Relaxed crystal structures

Si4BiAs3 (P-3m1), relaxed in r2SCAN+rVV10:
{"group": "P-3m1", "cell": {"a": 7.564, "c": 7.988}, "sites": [["Si", "2c", 0, 0, 0.1451], ["Si", "6i", 0.5036, 0.4964, 0.145], ["As", "6i", 0.8325, 0.1675, 0.2718], ["Bi", "2d", "1/3", "2/3", 0.3252]]}

Si6BiAs3 (P-3m1), relaxed in r2SCAN+rVV10:
{"group": "P-3m1", "cell": {"a": 3.807, "c": 37.311}, "sites": [["Si", "2c", 0, 0, 0.0316], ["Si", "2d", "1/3", "2/3", 0.0527], ["Si", "2d", "1/3", "2/3", 0.1154], ["As", "2d", "1/3", "2/3", 0.857], ["Bi", "2c", 0, 0, 0.2331], ["As", "2d", "1/3", "2/3", 0.2755], ["As", "2d", "1/3", "2/3", 0.6432], ["Si", "2d", "1/3", "2/3", 0.3845], ["Si", "2d", "1/3", "2/3", 0.4472], ["Si", "2c", 0, 0, 0.4684]]}

Si4BiAs5 (P-3m1), relaxed in r2SCAN+rVV10:
{"group": "P-3m1", "cell": {"a": 3.734, "c": 40.479}, "sites": [["Bi", "2d", "1/3", "2/3", 0.0447], ["As", "2d", "1/3", "2/3", 0.9153], ["As", "2d", "1/3", "2/3", 0.1605], ["Si", "2c", 0, 0, 0.1863], ["Si", "2c", 0, 0, 0.2437], ["As", "2d", "1/3", "2/3", 0.7304], ["As", "2d", "1/3", "2/3", 0.3504], ["Si", "2c", 0, 0, 0.3763], ["Si", "2c", 0, 0, 0.4337], ["As", "2d", "1/3", "2/3", 0.5405]]}

Si4BiAs5 (P-3m1), relaxed in r2SCAN+rVV10:
{"group": "P-3m1", "cell": {"a": 3.728, "c": 41.051}, "sites": [["Bi", "2d", "1/3", "2/3", 0.0465], ["As", "2c", 0, 0, 0.0859], ["As", "2d", "1/3", "2/3", 0.8361], ["Si", "2c", 0, 0, 0.1895], ["Si", "2c", 0, 0, 0.2461], ["As", "2d", "1/3", "2/3", 0.2716], ["As", "2c", 0, 0, 0.352], ["Si", "2d", "1/3", "2/3", 0.3776], ["Si", "2d", "1/3", "2/3", 0.4342], ["As", "2d", "1/3", "2/3", 0.5402]]}

Ge2Si2BiAs5 (P-3m1), relaxed in r2SCAN+rVV10:
{"group": "P-3m1", "cell": {"a": 3.774, "c": 40.37}, "sites": [["Bi", "2d", "1/3", "2/3", 0.0453], ["As", "2c", 0, 0, 0.0851], ["As", "2d", "1/3", "2/3", 0.157], ["Ge", "2d", "1/3", "2/3", 0.8154], ["Ge", "2d", "1/3", "2/3", 0.755], ["As", "2c", 0, 0, 0.2726], ["As", "2d", "1/3", "2/3", 0.648], ["Si", "2c", 0, 0, 0.3776], ["Si", "2c", 0, 0, 0.4351], ["As", "2d", "1/3", "2/3", 0.4607]]}

Si4BiAs5 (P-3m1), relaxed in r2SCAN:
{"group": "P-3m1", "cell": {"a": 3.739, "c": 42.558}, "sites": [["Si", "2c", 0, 0, 0.0273], ["As", "2d", "1/3", "2/3", 0.9481], ["Bi", "2d", "1/3", "2/3", 0.1387], ["As", "2d", "1/3", "2/3", 0.8234], ["As", "2c", 0, 0, 0.26], ["Si", "2d", "1/3", "2/3", 0.7154], ["Si", "2d", "1/3", "2/3", 0.6607], ["As", "2d", "1/3", "2/3", 0.3639], ["As", "2d", "1/3", "2/3", 0.5519], ["Si", "2c", 0, 0, 0.4727]]}

Si4BiAs5 (Cm), relaxed in r2SCAN+rVV10:
{"group": "Cm", "cell": {"a": 20.535, "b": 3.715, "c": 6.808, "beta": 103.59}, "sites": [["Si", "2a", 0.9972, 0, 0.1725], ["Si", "2a", -0.0003, 0, 0.8363], ["Si", "2a", 0.3645, 0, 0.8791], ["Si", "2a", 0.6299, 0, 0.1297], ["As", "2a", 0.4308, 0, 0.2281], ["As", "2a", 0.5661, 0, 0.7788], ["As", "2a", 0.8845, 0, 0.6759], ["As", "2a", 0.1118, 0, 0.3371], ["As", "2a", 0.2476, 0, 0.8579], ["Bi", "2a", 0.7631, 0, 0.1581]]}

Si4BiAs5 (Cm), relaxed in r2SCAN+rVV10:
{"group": "Cm", "cell": {"a": 20.362, "b": 3.731, "c": 9.208, "beta": 136.34}, "sites": [["Si", "2a", 0.0826, 0, 0.1755], ["Si", "2a", 0.9371, 0, 0.8278], ["Si", "2a", 0.591, 0, 0.8644], ["Si", "2a", 0.4335, 0, 0.1419], ["As", "2a", 0.6711, 0, 0.2281], ["As", "2a", 0.3478, 0, 0.7741], ["As", "2a", 0.9845, 0, 0.6571], ["As", "2a", 0.0395, 0, 0.3536], ["As", "2a", 0.7028, 0, 0.8511], ["Bi", "2a", 0.3088, 0, 0.1655]]}
